Relaxed crystal structures

La2ScN3 (P63/mmc), relaxed in r2SCAN:
{"group": "P6_3/mmc", "cell": {"a": 4.106, "c": 15.747}, "sites": [["La", "4f", "1/3", "2/3", 0.5965], ["Sc", "2c", "1/3", "2/3", 0.25], ["N", "2d", "1/3", "2/3", 0.75], ["N", "4f", "1/3", "2/3", 0.1126]]}

La2ScN3 (P-3m1), relaxed in r2SCAN:
{"group": "P-3m1", "cell": {"a": 3.557, "c": 8.807}, "sites": [["Sc", "1a", 0, 0, 0], ["La", "2d", "1/3", "2/3", 0.6805], ["N", "2d", "1/3", "2/3", 0.1418], ["N", "1b", 0, 0, 0.5]]}

La2ScN3 (Pnma), relaxed in r2SCAN:
{"group": "Pnma", "cell": {"a": 7.877, "b": 3.612, "c": 13.502}, "sites": [["La", "4c", 0.3793, 0.25, 0.7237], ["La", "4c", 0.328, 0.25, 0.4384], ["Sc", "4c", 0.4167, 0.25, 0.092], ["N", "4c", 0.3722, 0.25, 0.2534], ["N", "4c", 0.1433, 0.25, 0.0665], ["N", "4c", -0.0651, 0.25, 0.5875]]}

La2AlN3 (Pnma), relaxed in r2SCAN:
{"group": "Pnma", "cell": {"a": 7.285, "b": 3.537, "c": 14.039}, "sites": [["La", "4c", 0.4172, 0.25, 0.7174], ["La", "4c", 0.2776, 0.25, 0.4553], ["Al", "4c", 0.3751, 0.25, 0.1288], ["N", "4c", 0.3294, 0.25, 0.2642], ["N", "4c", 0.1417, 0.25, 0.0677], ["N", "4c", 0.0152, 0.25, 0.6047]]}

La2ScN3 (C2/m), relaxed in r2SCAN:
{"group": "C2/m", "cell": {"a": 14.073, "b": 3.62, "c": 7.896, "beta": 107.03}, "sites": [["La", "4i", 0.0264, 0.5, 0.2544], ["La", "4i", 0.1857, 0, 0.6362], ["Sc", "4i", 0.1611, 0, 0.0372], ["N", "4i", 0.1848, 0, 0.3222], ["N", "4i", 0.3371, 0, 0.1094], ["N", "2a", 0, 0, 0], ["N", "2c", 0, 0, 0.5]]}

La2ScN3 (P3), relaxed in r2SCAN:
{"group": "P3", "cell": {"a": 6.468, "c": 32.727}, "sites": [["Sc", "1a", 0, 0, 0.002], ["Sc", "3d", 0.4891, -0.0223, 0.002], ["N", "1b", "1/3", "2/3", 0.0392], ["N", "3d", 0.8308, 0.1697, 0.038], ["Sc", "1c", "2/3", "1/3", 0.0785], ["Sc", "3d", 0.1648, 0.3324, 0.0816], ["N", "1a", 0, 0, 0.1172], ["N", "3d", 0.5024, 0.0011, 0.1172], ["Sc", "1b", "1/3", "2/3", 0.1614], ["Sc", "3d", 0.823, 0.1603, 0.1593], ["N", "1c", "2/3", "1/3", 0.199], ["N", "3d", 0.1855, 0.3384, 0.1948], ["La", "3d", 0.3564, 0.0123, 0.2494], ["N", "3d", 0.665, -0.0141, 0.3009], ["La", "1a", 0, 0, 0.3415], ["La", "1b", "1/3", "2/3", 0.3427], ["La", "1c", "2/3", "1/3", 0.3442], ["N", "3d", 0.3428, 0.0089, 0.395], ["La", "3d", 0.6671, 0, 0.4368], ["N", "1a", 0, 0, 0.489], ["N", "1b", "1/3", "2/3", 0.4891], ["N", "1c", "2/3", "1/3", 0.4887], ["La", "3d", 0.3335, 0, 0.5307], ["N", "3d", 0.6666, 0, 0.5829], ["La", "1a", 0, 0, 0.6246], ["La", "1b", "1/3", "2/3", 0.6247], ["La", "1c", "2/3", "1/3", 0.6247], ["N", "3d", 0.3335, 0.0002, 0.6768], ["La", "3d", 0.6668, 0.0004, 0.7186], ["N", "1a", 0, 0, 0.7709], ["N", "1b", "1/3", "2/3", 0.7711], ["N", "1c", "2/3", "1/3", 0.7701], ["La", "3d", 0.3341, 0.0007, 0.8126], ["N", "3d", 0.6768, 0.0318, 0.864], ["La", "1a", 0, 0, 0.9089], ["La", "1b", "1/3", "2/3", 0.9123], ["La", "1c", "2/3", "1/3", 0.9024], ["N", "3d", 0.1694, 0.34, 0.9625]]}

La2ScN3 (P1), relaxed in r2SCAN:
{"group": "P1", "cell": {"a": 6.482, "b": 6.48, "c": 32.85, "alpha": 87.75, "beta": 93.48, "gamma": 120.34}, "sites": [["Sc", "1a", 0.001, 0, 0.002], ["Sc", "1a", 0.4906, 0.9789, 0.0022], ["Sc", "1a", 0.0228, 0.5113, 0.0022], ["Sc", "1a", 0.4895, 0.5115, 0.0022], ["N", "1a", 0.3444, 0.6652, 0.0383], ["N", "1a", 0.8409, 0.1685, 0.038], ["N", "1a", 0.8408, 0.6584, 0.0379], ["N", "1a", 0.351, 0.1685, 0.0379], ["Sc", "1a", 0.6888, 0.3298, 0.079], ["Sc", "1a", 0.1874, 0.326, 0.0814], ["Sc", "1a", 0.6927, 0.8316, 0.0814], ["Sc", "1a", 0.1877, 0.8315, 0.0814], ["N", "1a", 0.0325, -0.0061, 0.116], ["N", "1a", 0.5293, -0.0127, 0.117], ["N", "1a", 0.04, 0.4978, 0.117], ["N", "1a", 0.5287, 0.4979, 0.1171], ["Sc", "1a", 0.3762, 0.6578, 0.1566], ["Sc", "1a", 0.8775, 0.1604, 0.1607], ["Sc", "1a", 0.8767, 0.6585, 0.1606], ["Sc", "1a", 0.3795, 0.1592, 0.1607], ["N", "1a", 0.7187, 0.3233, 0.188], ["N", "1a", 0.2238, 0.3229, 0.1976], ["N", "1a", 0.7265, 0.8276, 0.1978], ["N", "1a", 0.2158, 0.8223, 0.1981], ["La", "1a", 0.0718, -0.0073, 0.2458], ["La", "1a", 0.4055, 0.6614, 0.2478], ["La", "1a", 0.7465, 0.3336, 0.2544], ["N", "1a", 0.4434, 0.0088, 0.3003], ["N", "1a", 0.0988, 0.3444, 0.3007], ["N", "1a", 0.7606, 0.663, 0.3012], ["La", "1a", 0.7588, -0.0218, 0.3431], ["La", "1a", 0.4214, 0.3152, 0.3428], ["La", "1a", 0.0944, 0.6516, 0.3437], ["N", "1a", 0.1396, 0.0113, 0.3946], ["N", "1a", 0.8072, 0.3462, 0.3951], ["N", "1a", 0.4712, 0.6784, 0.3945], ["La", "1a", 0.4583, -0.0165, 0.4371], ["La", "1a", 0.1235, 0.3156, 0.4372], ["La", "1a", 0.7901, 0.6482, 0.4372], ["N", "1a", 0.8405, 0.0145, 0.4888], ["N", "1a", 0.5074, 0.348, 0.4888], ["N", "1a", 0.1738, 0.6812, 0.4887], ["La", "1a", 0.1585, -0.0151, 0.5312], ["La", "1a", 0.8253, 0.3185, 0.5312], ["La", "1a", 0.4918, 0.6519, 0.5312], ["N", "1a", 0.5418, 0.017, 0.5827], ["N", "1a", 0.2084, 0.3504, 0.5827], ["N", "1a", 0.8752, 0.6837, 0.5828], ["La", "1a", 0.8599, -0.0119, 0.6252], ["La", "1a", 0.5268, 0.3214, 0.6251], ["La", "1a", 0.1935, 0.6545, 0.6252], ["N", "1a", 0.2433, 0.0199, 0.6767], ["N", "1a", 0.9096, 0.3526, 0.6768], ["N", "1a", 0.576, 0.6863, 0.6767], ["La", "1a", 0.5621, -0.0077, 0.7192], ["La", "1a", 0.23, 0.3245, 0.7191], ["La", "1a", 0.8963, 0.6593, 0.719], ["N", "1a", 0.9439, 0.0198, 0.771], ["N", "1a", 0.6082, 0.3535, 0.77], ["N", "1a", 0.2755, 0.6887, 0.7711], ["La", "1a", 0.2691, -0.0004, 0.8138], ["La", "1a", 0.9354, 0.3346, 0.8124], ["La", "1a", 0.6033, 0.6657, 0.8129], ["N", "1a", 0.6435, 0.0466, 0.8641], ["N", "1a", 0.9364, 0.6603, 0.8632], ["N", "1a", 0.3255, 0.3383, 0.864], ["La", "1a", 0.975, 0.007, 0.9093], ["La", "1a", 0.3096, 0.673, 0.9127], ["La", "1a", 0.6435, 0.3436, 0.9026], ["N", "1a", 0.1585, 0.3424, 0.9623], ["N", "1a", 0.6512, 0.8331, 0.9622], ["N", "1a", 0.1597, 0.8339, 0.9622]]}

La2ScN3 (C2/m), relaxed in r2SCAN:
{"group": "C2/m", "cell": {"a": 12.159, "b": 3.626, "c": 54.062, "beta": 100.5}, "sites": [["La", "4i", 0.6448, 0, 0.0185], ["La", "4i", 0.5934, 0, 0.0866], ["La", "4i", 0.8831, 0, 0.1236], ["La", "4i", 0.8308, 0, 0.1916], ["La", "4i", 0.1202, 0, 0.2287], ["La", "4i", 0.069, 0, 0.2978], ["La", "4i", 0.3611, 0, 0.3314], ["La", "4i", 0.6543, 0, 0.3602], ["La", "4i", 0.9516, 0, 0.3933], ["La", "4i", 0.2481, 0, 0.4226], ["La", "4i", 0.549, 0, 0.4542], ["La", "4i", 0.849, 0, 0.4845], ["Sc", "4i", 0.938, 0, 0.0365], ["Sc", "4i", 0.3003, 0, 0.0686], ["Sc", "4i", 0.176, 0, 0.1416], ["Sc", "4i", 0.5385, 0, 0.1738], ["Sc", "4i", 0.4128, 0, 0.2467], ["Sc", "4i", 0.7738, 0, 0.278], ["N", "2a", 0, 0, 0], ["N", "4i", 0.3404, 0, 0.0286], ["N", "4i", 0.1191, 0, 0.0526], ["N", "4i", 0.8979, 0, 0.0765], ["N", "4i", 0.2387, 0, 0.1051], ["N", "4i", 0.5784, 0, 0.1337], ["N", "4i", 0.3572, 0, 0.1578], ["N", "4i", 0.1361, 0, 0.1815], ["N", "4i", 0.4787, 0, 0.2104], ["N", "4i", 0.8138, 0, 0.2381], ["N", "4i", 0.5935, 0, 0.2638], ["N", "4i", 0.369, 0, 0.2849], ["N", "4i", 0.7216, 0, 0.317], ["N", "4i", 0.0224, 0, 0.3421], ["N", "4i", 0.3172, 0, 0.3775], ["N", "4i", 0.6134, 0, 0.4073], ["N", "4i", 0.9126, 0, 0.4377], ["N", "4i", 0.2066, 0, 0.4693], ["N", "2d", 0, 0.5, 0.5]]}

La2ScN3 (C2/m), relaxed in r2SCAN:
{"group": "C2/m", "cell": {"a": 12.158, "b": 3.636, "c": 19.188, "beta": 112.67}, "sites": [["La", "4i", 0.6632, 0, 0.0555], ["La", "4i", 0.6818, 0, 0.2625], ["La", "4i", 0.0116, 0, 0.3641], ["La", "4i", 0.3334, 0, 0.4465], ["Sc", "4i", 0.9734, 0, 0.1094], ["Sc", "4i", 0.3662, 0, 0.2032], ["N", "4i", 0.3662, 0, 0.0841], ["N", "4i", 0.1716, 0, 0.1602], ["N", "4i", 0.9674, 0, 0.2241], ["N", "4i", 0.3524, 0, 0.3214], ["N", "4i", 0.6772, 0, 0.3932], ["N", "2a", 0, 0, 0], ["N", "2c", 0, 0, 0.5]]}

La2ScN3 (Cm), relaxed in r2SCAN:
{"group": "Cm", "cell": {"a": 12.127, "b": 3.61, "c": 54.613, "beta": 100.99}, "sites": [["La", "2a", 0.6448, 0, 0.0185], ["La", "2a", 0.5946, 0, 0.0862], ["La", "2a", 0.8863, 0, 0.1231], ["La", "2a", 0.8352, 0, 0.1906], ["La", "2a", 0.1266, 0, 0.2276], ["La", "2a", 0.0761, 0, 0.2962], ["La", "2a", 0.3689, 0, 0.3296], ["La", "2a", 0.6613, 0, 0.3585], ["La", "2a", 0.9559, 0, 0.3919], ["La", "2a", 0.2498, 0, 0.4215], ["La", "2a", 0.5468, 0, 0.4535], ["La", "2a", 0.8418, 0, 0.484], ["La", "2a", 0.1382, 0, 0.5155], ["La", "2a", 0.4336, 0, 0.5461], ["La", "2a", 0.73, 0, 0.5777], ["La", "2a", 0.0252, 0, 0.6081], ["La", "2a", 0.3242, 0, 0.6401], ["La", "2a", 0.6214, 0, 0.6691], ["La", "2a", 0.9165, 0, 0.7039], ["La", "2a", 0.87, 0, 0.7726], ["La", "2a", 0.1616, 0, 0.8094], ["La", "2a", 0.1113, 0, 0.8771], ["La", "2a", 0.4031, 0, 0.914], ["La", "2a", 0.353, 0, 0.9817], ["Sc", "2a", 0.9361, 0, 0.036], ["Sc", "2a", 0.2995, 0, 0.068], ["Sc", "2a", 0.1774, 0, 0.1406], ["Sc", "2a", 0.5409, 0, 0.1726], ["Sc", "2a", 0.4172, 0, 0.2451], ["Sc", "2a", 0.7794, 0, 0.2764], ["Sc", "2a", 0.2123, 0, 0.7234], ["Sc", "2a", 0.5745, 0, 0.7543], ["Sc", "2a", 0.4528, 0, 0.8269], ["Sc", "2a", 0.8161, 0, 0.8589], ["Sc", "2a", 0.6944, 0, 0.9315], ["Sc", "2a", 0.0578, 0, 0.9635], ["N", "2a", -0.0054, 0, -0.0013], ["N", "2a", 0.3371, 0, 0.0272], ["N", "2a", 0.1181, 0, 0.0505], ["N", "2a", 0.8973, 0, 0.0748], ["N", "2a", 0.2365, 0, 0.1033], ["N", "2a", 0.5784, 0, 0.1317], ["N", "2a", 0.3594, 0, 0.1552], ["N", "2a", 0.1388, 0, 0.1793], ["N", "2a", 0.4797, 0, 0.2079], ["N", "2a", 0.8168, 0, 0.2357], ["N", "2a", 0.5988, 0, 0.2606], ["N", "2a", 0.3753, 0, 0.2823], ["N", "2a", 0.7279, 0, 0.3138], ["N", "2a", 0.0299, 0, 0.3386], ["N", "2a", 0.3237, 0, 0.3737], ["N", "2a", 0.6192, 0, 0.4034], ["N", "2a", 0.9163, 0, 0.4349], ["N", "2a", 0.2112, 0, 0.4658], ["N", "2a", 0.5076, 0, 0.4971], ["N", "2a", 0.8029, 0, 0.5279], ["N", "2a", 0.099, 0, 0.5595], ["N", "2a", 0.3952, 0, 0.5899], ["N", "2a", 0.6902, 0, 0.6215], ["N", "2a", 0.9838, 0, 0.6524], ["N", "2a", 0.2765, 0, 0.683], ["N", "2a", 0.6163, 0, 0.7149], ["N", "2a", 0.3932, 0, 0.7365], ["N", "2a", 0.1735, 0, 0.7615], ["N", "2a", 0.5106, 0, 0.7895], ["N", "2a", 0.8539, 0, 0.8182], ["N", "2a", 0.6348, 0, 0.8414], ["N", "2a", 0.4139, 0, 0.8657], ["N", "2a", 0.7528, 0, 0.8941], ["N", "2a", 0.0955, 0, 0.9227], ["N", "2a", 0.8765, 0, 0.946], ["N", "2a", 0.6556, 0, 0.9703]]}

La2ScN3 (Cm), relaxed in r2SCAN:
{"group": "Cm", "cell": {"a": 12.131, "b": 3.613, "c": 29.046, "beta": 112.8}, "sites": [["La", "2a", 0.0094, 0, 0.2462], ["La", "2a", 0.0258, 0, 0.3814], ["La", "2a", 0.3539, 0, 0.4554], ["La", "2a", 0.3718, 0, 0.5926], ["La", "2a", 0.6983, 0, 0.6597], ["La", "2a", 0.0192, 0, 0.7172], ["La", "2a", 0.3478, 0, 0.7845], ["La", "2a", 0.6704, 0, 0.8426], ["La", "2a", 0.0033, 0, 0.9081], ["La", "2a", 0.3287, 0, 0.9653], ["La", "2a", 0.6592, 0, 0.0352], ["La", "2a", 0.6812, 0, 0.1725], ["Sc", "2a", 0.318, 0, 0.2813], ["Sc", "2a", 0.7135, 0, 0.3454], ["Sc", "2a", 0.6621, 0, 0.4904], ["Sc", "2a", 0.0557, 0, 0.5532], ["Sc", "2a", 0.9742, 0, 0.0739], ["Sc", "2a", 0.3675, 0, 0.1359], ["N", "2a", 0.339, 0, 0.2065], ["N", "2a", 0.7104, 0, 0.2637], ["N", "2a", 0.5146, 0, 0.3106], ["N", "2a", 0.318, 0, 0.3589], ["N", "2a", 0.6875, 0, 0.4161], ["N", "2a", 0.0525, 0, 0.4716], ["N", "2a", 0.8593, 0, 0.5217], ["N", "2a", 0.6574, 0, 0.5651], ["N", "2a", 0.0417, 0, 0.6281], ["N", "2a", 0.3679, 0, 0.6773], ["N", "2a", 0.6974, 0, 0.7484], ["N", "2a", 0.0225, 0, 0.8067], ["N", "2a", 0.3506, 0, 0.8706], ["N", "2a", 0.6743, 0, 0.9325], ["N", "2a", 0.9979, 0, 0.9935], ["N", "2a", 0.3698, 0, 0.0571], ["N", "2a", 0.1684, 0, 0.1004], ["N", "2a", 0.9736, 0, 0.1504]]}

LaScN2 (C2/m), relaxed in r2SCAN:
{"group": "C2/m", "cell": {"a": 12.015, "b": 3.537, "c": 5.929, "beta": 107.73}, "sites": [["La", "4i", 0.3957, 0, 0.1784], ["Sc", "4i", 0.1444, 0, 0.345], ["N", "4i", 0.7278, 0, 0.272], ["N", "2a", 0, 0, 0], ["N", "2c", 0, 0, 0.5]]}

La2ScN3 (Pmmn), relaxed in r2SCAN:
{"group": "Pmmn", "origin": 2, "cell": {"a": 3.613, "b": 11.116, "c": 9.736}, "sites": [["La", "2a", 0.25, 0.25, 0.0843], ["La", "2a", 0.25, 0.25, 0.6867], ["La", "4e", 0.25, 0.5879, 0.6263], ["Sc", "4e", 0.25, 0.554, 0.1194], ["N", "2a", 0.25, 0.25, 0.3346], ["N", "2b", 0.25, 0.75, 0.1059], ["N", "4e", 0.25, 0.5502, 0.8876], ["N", "4e", 0.25, 0.5789, 0.3569]]}

La2ScN3 (P21/m), relaxed in r2SCAN:
{"group": "P2_1/m", "cell": {"a": 11.177, "b": 3.64, "c": 10.304, "beta": 110.94}, "sites": [["Sc", "2e", 0.9839, 0.25, 0.1202], ["Sc", "2e", 0.5971, 0.25, 0.119], ["La", "2e", 0.2735, 0.25, 0.0823], ["La", "2e", 0.8643, 0.75, 0.3332], ["La", "2e", 0.2028, 0.75, 0.376], ["La", "2e", 0.5342, 0.75, 0.3618], ["N", "2e", 0.7866, 0.25, 0.1071], ["N", "2e", 0.0426, 0.25, 0.3647], ["N", "2e", 0.6927, 0.25, 0.3568], ["N", "2e", 0.3622, 0.25, 0.3366], ["N", "2e", 0.0848, 0.75, 0.1124], ["N", "2e", 0.4885, 0.75, 0.1123]]}
